Relaxed surfaces of K2MgO2 (Ibam)

Miller indices refer to the conventional cell with roughly a = 6.0 Å, b = 10.5 Å, c = 5.5 Å. A slab's termination, or an adsorbate's site, needn't be the most stable one. Unless it was free, the lattice is the bulk crystal's, which may come from another functional.

A (010) slab (12 K, 6 Mg and 12 O atoms), relaxed in r2SCAN:
30
Lattice="5.4335 0 0 0 5.9997 0 0 0 29.2099" pbc="T T F"
K 2.717 0.837 7.849
K 0 5.162 7.849
O 0 1.844 8.488
O 2.717 4.156 8.488
Mg 1.358 3 9.406
Mg 4.075 3 9.406
O 2.717 1.909 10.369
O 0 4.091 10.369
K 0 0.752 11.016
K 2.717 5.248 11.016
K 2.717 2.239 12.994
K 0 3.76 12.994
O 0 1.085 13.629
O 2.717 4.914 13.629
Mg 1.358 0 14.605
Mg 4.075 0 14.605
O 2.717 1.085 15.581
O 0 4.914 15.581
K 0 2.239 16.216
K 2.717 3.76 16.216
K 2.717 0.752 18.194
K 0 5.248 18.194
O 0 1.909 18.841
O 2.717 4.091 18.841
Mg 1.358 3 19.804
Mg 4.075 3 19.804
O 2.717 1.844 20.722
O 0 4.156 20.722
K 0 0.837 21.361
K 2.717 5.162 21.361

A (121) slab (16 K, 8 Mg and 16 O atoms), relaxed in r2SCAN:
40
Lattice="6.6003 0 0 0.4904 8.0795 0 0 0 27.9077" pbc="T T F"
K 4.687 7.098 7.782
K 1.3 4.867 8.02
Mg 4.768 2.736 8.554
O 5.469 0.999 8.722
O 5.548 4.485 9.031
O 2.954 3.163 9.102
K 1.477 0.921 9.374
O 2.857 6.459 9.515
Mg 3.779 4.771 9.916
K 5.712 7.158 10.614
K 0.987 3.846 10.997
K 4.484 2.058 11.421
Mg 2.645 6.628 11.516
O 3.541 4.864 11.878
O 2.905 0.207 12.326
O 0.864 6.83 12.39
O 6.715 2.207 12.834
Mg 1.086 0.495 13.074
K 5.763 4.868 13.364
K 2.78 2.988 13.846
K 5.348 7.882 14.062
K 2.365 6.001 14.543
Mg 6.551 2.295 14.834
O 0.923 0.583 15.074
O 0.663 4.039 15.518
O 4.733 2.583 15.582
O 4.587 6.006 16.03
Mg 5.483 4.241 16.392
K 3.153 0.732 16.487
K 0.541 7.023 16.911
K 2.416 3.711 17.294
Mg 4.349 6.098 17.992
O 5.272 4.411 18.393
K 6.161 1.869 18.534
O 5.174 7.706 18.806
O 2.58 6.384 18.877
O 2.168 1.79 19.186
Mg 2.87 0.054 19.353
K 6.828 6.003 19.888
K 3.441 3.772 20.126

A (211) slab (16 K, 8 Mg and 16 O atoms), relaxed in r2SCAN:
40
Lattice="6.6003 0 0 0.5996 10.1119 0 0 0 24.5483" pbc="T T F"
K 3.193 1.3 7.92
Mg 6.815 8.76 8.125
O 1.926 9.616 8.145
K 5.288 4.382 8.196
K 1.698 5.386 8.388
O 6.255 6.961 8.361
O 0.731 2.924 8.637
K 3.798 7.99 8.731
O 5.25 0.089 9.066
Mg 0.454 1.02 9.069
O 3.462 4.06 10.155
Mg 1.67 3.132 10.369
K 5.687 6.133 10.841
O 1.32 1.255 10.92
K 0.94 8.727 10.974
K 5.314 2.344 11.087
O 3.074 7.291 11.209
K 4.14 9.887 11.175
Mg 2.781 5.358 11.526
O 0.983 4.515 11.633
O 5.727 8.226 12.915
Mg 3.928 7.383 13.023
O 3.635 5.45 13.34
K 2.569 2.853 13.374
K 0.796 0.284 13.462
O 4.79 1.374 13.629
K 5.769 4.013 13.574
K 1.022 6.607 13.707
Mg 5.039 9.609 14.179
O 3.248 8.68 14.393
Mg 5.656 1.609 15.479
O 0.86 2.539 15.483
K 2.911 4.75 15.817
O 5.979 9.816 15.912
O 0.455 5.779 16.188
K 5.012 7.355 16.161
O 4.783 3.124 16.403
Mg 6.495 3.98 16.423
K 1.422 8.359 16.353
K 2.917 1.329 16.628

A (231) slab (20 K, 10 Mg and 20 O atoms), relaxed in r2SCAN with the first 22 atoms held:
50
Lattice="6.6003 0 0 -1.746 12.2898 0 0 0 27.2628" pbc="T T F"
O 2.904 1.876 11.377
O 0.37 0.464 11.695
O 1.297 10.732 11.834
K 2.806 4.828 11.996
K 2.386 7.921 11.971
Mg 1.078 2.292 12.06
Mg -0.04 4.535 13.108
K 4.832 1.999 13.171
K 3.506 11.196 13.197
O 4.595 8.385 13.333
O 0.668 6.363 13.472
O 4.734 4.951 13.791
O 0.807 2.929 13.93
K 1.895 0.118 14.066
K 0.569 9.315 14.092
Mg 5.442 6.779 14.155
Mg 4.323 9.022 15.203
K 3.015 3.393 15.292
K 2.595 6.486 15.267
O 4.104 0.582 15.429
O 5.031 10.85 15.568
O 2.497 9.438 15.886
K -0.826 9.331 8.032
K 1.52 4.279 9.138
Mg 2.662 7.649 9.181
O 0.273 11.353 9.227
O 3.439 9.417 9.42
K 4.262 11.999 9.44
O 3.365 5.935 9.638
O 0.853 8.171 9.618
Mg 1.567 10.047 9.938
K 4.656 3.168 10.035
K -0.813 6.513 10.816
Mg 2.203 0.054 10.943
O 0.179 3.897 11.243
K -1.151 9.683 11.252
K -0.048 1.631 16.01
O 5.222 7.417 16.019
Mg 3.198 11.26 16.32
K -0.386 4.801 16.446
K 0.745 8.146 17.228
Mg 3.834 1.267 17.325
O 4.548 3.143 17.645
O 2.036 5.379 17.625
O 1.962 1.897 17.842
K -0.607 11.604 17.823
O 3.382 12.25 18.035
Mg 2.739 3.665 18.082
K 3.881 7.035 18.124
K 6.227 1.983 19.231

A (010) slab (16 K, 8 Mg and 16 O atoms), relaxed in r2SCAN with the first 16 atoms held:
40
Lattice="5.4335 0 0 0 5.9997 0 0 0 34.4237" pbc="T T F"
O 0 1.077 13.621
O 2.717 4.922 13.621
Mg 1.358 0 14.605
Mg 4.075 0 14.605
O 2.717 1.077 15.589
O 0 4.922 15.589
K 0 2.232 16.216
K 2.717 3.768 16.216
K 2.717 0.768 18.208
K 0 5.232 18.208
O 0 1.923 18.834
O 2.717 4.077 18.834
Mg 1.358 3 19.819
Mg 4.075 3 19.819
O 2.717 1.923 20.803
O 0 4.077 20.803
K 2.717 0.837 7.849
K 0 5.162 7.849
O 0 1.844 8.488
O 2.717 4.156 8.488
Mg 1.358 3 9.406
Mg 4.075 3 9.406
O 2.717 1.909 10.369
O 0 4.091 10.369
K 0 0.752 11.016
K 2.717 5.248 11.016
K 2.717 2.239 12.994
K 0 3.76 12.994
K 0 0.761 21.43
K 2.717 5.239 21.43
K 2.717 2.248 23.408
K 0 3.752 23.408
O 0 1.091 24.055
O 2.717 4.908 24.055
Mg 1.358 0 25.018
Mg 4.075 0 25.018
O 2.717 1.156 25.936
O 0 4.844 25.936
K 0 2.162 26.575
K 2.717 3.837 26.575
